Relaxed surfaces of CoFe3N4 (P-43m)

Miller indices refer to the conventional cell with roughly a = 4.2 Å. A slab's termination, or an adsorbate's site, needn't be the most stable one. Unless it was free, the lattice is the bulk crystal's, which may come from another functional.

A (111) slab (4 Co, 12 Fe and 16 N atoms), relaxed in RPBE with the first 16 atoms held:
32
Lattice="6.0198 0 0 3.0099 5.2133 0 0 0 22.1378" pbc="T T F"
N 6.02 1.768 9.528
N 4.541 4.329 9.528
N 7.499 4.329 9.528
N 3.01 1.738 9.57
Co 0 0 10.153
Fe 3.01 0 10.153
Fe 1.505 2.607 10.153
Fe 4.515 2.607 10.153
N 0 0 12.028
N 3.01 0.03 11.985
N 1.531 2.592 11.985
N 4.489 2.592 11.985
Fe 1.505 0.869 12.61
Fe 4.515 0.869 12.61
Fe 3.01 3.476 12.61
Co 6.02 3.476 12.61
N 1.473 0.85 7.146
N 4.547 0.85 7.146
N 3.01 3.513 7.146
N 6.02 3.476 7.162
Co 3.01 1.738 7.686
Fe 6.02 1.726 7.677
Fe 4.504 4.35 7.677
Fe 7.535 4.35 7.677
N 1.493 0.862 14.461
N 4.526 0.862 14.461
N 3.01 3.489 14.461
N 6.02 3.476 14.557
Fe 6.02 1.732 14.829
Fe 4.51 4.347 14.829
Fe 7.529 4.347 14.829
Co 3.01 1.738 14.867

A (111) slab (4 Co, 12 Fe and 16 N atoms), relaxed in RPBE with the first 16 atoms held:
32
Lattice="6.0198 0 0 3.0099 5.2133 0 0 0 22.1378" pbc="T T F"
Co 3.01 1.738 6.02
Fe 6.02 1.732 6.059
Fe 4.51 4.347 6.059
Fe 7.529 4.347 6.059
N 6.02 3.476 6.331
N 1.493 0.862 6.427
N 4.526 0.862 6.427
N 3.01 3.489 6.427
Fe 1.505 0.869 8.278
Fe 4.515 0.869 8.278
Fe 3.01 3.476 8.278
Co 6.02 3.476 8.278
N 0 0 8.86
N 3.01 0.03 8.903
N 1.531 2.592 8.903
N 4.489 2.592 8.903
Co 0 0 10.762
Fe 4.526 2.613 10.751
Fe 7.514 2.613 10.751
Fe 6.02 5.201 10.751
N 3.01 1.738 11.296
N 6.02 1.764 11.337
N 4.537 4.331 11.337
N 7.502 4.331 11.337
Co 3.01 1.738 13.187
Fe 6.02 1.722 13.195
Fe 4.501 4.352 13.195
Fe 7.539 4.352 13.195
N 1.474 0.851 13.732
N 4.546 0.851 13.732
N 3.01 3.512 13.732
N 6.02 3.476 13.704

A (111) slab with N added as an adsorbate (4 Co, 12 Fe and 17 N atoms), relaxed in RPBE with the first 16 atoms held:
33
Lattice="6.0198 0 0 3.0099 5.2133 0 0 0 22.1378" pbc="T T F"
N 1.473 0.85 5.896
N 4.547 0.85 5.896
N 3.01 3.513 5.896
N 6.02 3.476 5.912
Co 3.01 1.738 6.436
Fe 6.02 1.726 6.427
Fe 4.504 4.35 6.427
Fe 7.535 4.35 6.427
N 3.01 1.738 8.32
N 6.02 1.768 8.278
N 4.541 4.329 8.278
N 7.499 4.329 8.278
Co 0 0 8.903
Fe 3.01 0 8.903
Fe 1.505 2.607 8.903
Fe 4.515 2.607 8.903
N 4.571 2.581 10.725
N 7.468 2.581 10.725
N 3.01 0.024 10.75
N 6.019 0.104 10.762
Fe 3.01 3.499 11.034
Fe 1.52 0.882 11.489
Fe 4.499 0.882 11.489
Co 6.02 3.499 11.579
N 3.009 3.544 12.778
N 1.548 0.851 13.362
N 4.471 0.851 13.362
N 6.018 3.572 13.503
Fe 6.019 1.762 13.6
Co 3.009 2.04 13.826
Fe 4.292 4.249 13.851
Fe 7.745 4.249 13.851
N 3.008 3.598 14.992

A (111) slab with N added as an adsorbate (4 Co, 12 Fe and 17 N atoms), relaxed in RPBE with the first 16 atoms held:
33
Lattice="6.0198 0 0 3.0099 5.2133 0 0 0 22.1378" pbc="T T F"
Co 3.01 1.738 6.02
Fe 6.02 1.732 6.059
Fe 4.51 4.347 6.059
Fe 7.529 4.347 6.059
N 6.02 3.476 6.331
N 1.493 0.862 6.427
N 4.526 0.862 6.427
N 3.01 3.489 6.427
Fe 1.505 0.869 8.278
Fe 4.515 0.869 8.278
Fe 3.01 3.476 8.278
Co 6.02 3.476 8.278
N 0 0 8.86
N 3.01 0.03 8.903
N 1.531 2.592 8.903
N 4.489 2.592 8.903
Co 6 0.052 10.783
Fe 4.602 2.571 10.765
Fe 7.49 2.615 10.771
Fe 6.038 5.2 10.762
N 3.027 1.757 11.22
N 4.522 4.319 11.252
N 7.512 4.331 11.349
N 6.064 1.758 11.438
Co 3.154 1.862 13.036
Fe 4.477 4.155 13.05
Fe 7.492 4.38 13.189
Fe 5.929 1.799 13.27
N 4.463 0.882 13.748
N 2.987 3.521 13.747
N 5.968 3.551 13.757
N 0.854 1.258 14.976
N 1.148 1.12 16.043

A (111) slab (4 Co, 12 Fe and 16 N atoms), relaxed in RPBE with the first 16 atoms held:
32
Lattice="6.0198 0 0 3.0099 5.2133 0 0 0 22.1378" pbc="T T F"
N 1.473 0.85 5.896
N 4.547 0.85 5.896
N 3.01 3.513 5.896
N 6.02 3.476 5.912
Co 3.01 1.738 6.436
Fe 6.02 1.726 6.427
Fe 4.504 4.35 6.427
Fe 7.535 4.35 6.427
N 3.01 1.738 8.32
N 6.02 1.768 8.278
N 4.541 4.329 8.278
N 7.499 4.329 8.278
Co 0 0 8.903
Fe 3.01 0 8.903
Fe 1.505 2.607 8.903
Fe 4.515 2.607 8.903
N 4.522 2.611 10.733
N 7.518 2.611 10.733
N 6.02 5.205 10.733
N 0 0 10.767
Fe 1.505 0.869 11.398
Fe 4.515 0.869 11.398
Fe 3.01 3.476 11.398
Co 6.02 3.476 11.536
N 1.492 0.861 13.24
N 4.528 0.861 13.24
N 3.01 3.491 13.24
N 6.02 3.476 13.459
Co 3.01 1.738 13.649
Fe 6.02 1.721 13.639
Fe 4.5 4.353 13.639
Fe 7.539 4.353 13.639

A (111) slab with O added as an adsorbate (4 Co, 12 Fe, 16 N and 1 O atoms), relaxed in RPBE with the first 16 atoms held:
33
Lattice="6.0198 0 0 3.0099 5.2133 0 0 0 22.1378" pbc="T T F"
N 1.473 0.85 5.896
N 4.547 0.85 5.896
N 3.01 3.513 5.896
N 6.02 3.476 5.912
Co 3.01 1.738 6.436
Fe 6.02 1.726 6.427
Fe 4.504 4.35 6.427
Fe 7.535 4.35 6.427
N 3.01 1.738 8.32
N 6.02 1.768 8.278
N 4.541 4.329 8.278
N 7.499 4.329 8.278
Co 0 0 8.903
Fe 3.01 0 8.903
Fe 1.505 2.607 8.903
Fe 4.515 2.607 8.903
N 4.561 2.634 10.739
N 7.478 2.634 10.739
N 6.02 5.159 10.739
N 0 0 10.752
Fe 1.527 0.882 11.331
Fe 4.492 0.882 11.331
Fe 3.01 3.45 11.331
Co 6.02 3.476 11.672
N 1.524 0.88 13.146
N 4.496 0.88 13.146
N 3.01 3.454 13.146
Co 3.01 1.738 13.605
N 6.02 3.476 13.577
Fe 6.02 1.627 13.78
Fe 4.419 4.4 13.78
Fe 7.621 4.4 13.78
O 0 0 14.925

A (111) slab with O added as an adsorbate (4 Co, 12 Fe, 16 N and 1 O atoms), relaxed in RPBE with the first 16 atoms held:
33
Lattice="6.0198 0 0 3.0099 5.2133 0 0 0 22.1378" pbc="T T F"
N 1.473 0.85 5.896
N 4.547 0.85 5.896
N 3.01 3.513 5.896
N 6.02 3.476 5.912
Co 3.01 1.738 6.436
Fe 6.02 1.726 6.427
Fe 4.504 4.35 6.427
Fe 7.535 4.35 6.427
N 3.01 1.738 8.32
N 6.02 1.768 8.278
N 4.541 4.329 8.278
N 7.499 4.329 8.278
Co 0 0 8.903
Fe 3.01 0 8.903
Fe 1.505 2.607 8.903
Fe 4.515 2.607 8.903
N 3.01 0.017 10.745
N 4.583 2.595 10.729
N 7.456 2.595 10.729
N 6.02 0.056 10.762
Fe 3.01 3.464 11.139
Fe 1.518 0.871 11.461
Fe 4.502 0.871 11.461
Co 6.02 3.523 11.604
N 3.01 3.424 12.911
N 1.463 0.856 13.307
N 4.557 0.856 13.307
N 6.02 3.687 13.533
Co 3.01 1.771 13.583
Fe 6.02 1.886 13.569
Fe 4.303 4.285 13.849
Fe 7.737 4.285 13.849
O 3.01 4.429 15.129

A (111) slab with O added as an adsorbate (4 Co, 12 Fe, 16 N and 1 O atoms), relaxed in RPBE with the first 16 atoms held:
33
Lattice="6.0198 0 0 3.0099 5.2133 0 0 0 22.1378" pbc="T T F"
N 1.473 0.85 5.896
N 4.547 0.85 5.896
N 3.01 3.513 5.896
N 6.02 3.476 5.912
Co 3.01 1.738 6.436
Fe 6.02 1.726 6.427
Fe 4.504 4.35 6.427
Fe 7.535 4.35 6.427
N 3.01 1.738 8.32
N 6.02 1.768 8.278
N 4.541 4.329 8.278
N 7.499 4.329 8.278
Co 0 0 8.903
Fe 3.01 0 8.903
Fe 1.505 2.607 8.903
Fe 4.515 2.607 8.903
N 2.99 0.033 10.726
N 1.523 2.573 10.726
N 4.512 2.605 10.723
N 0.046 0.026 10.761
Fe 4.526 0.862 11.351
Fe 3.01 3.489 11.351
Co 6.037 3.485 11.445
Fe 1.517 0.876 11.511
N 4.548 0.838 13.191
N 3 3.52 13.191
N 6.081 3.511 13.328
N 1.511 0.873 13.364
Co 3.062 1.768 13.619
Fe 6.01 1.756 13.619
Fe 4.526 4.327 13.619
Fe 7.584 4.379 13.978
O 7.663 4.424 15.595
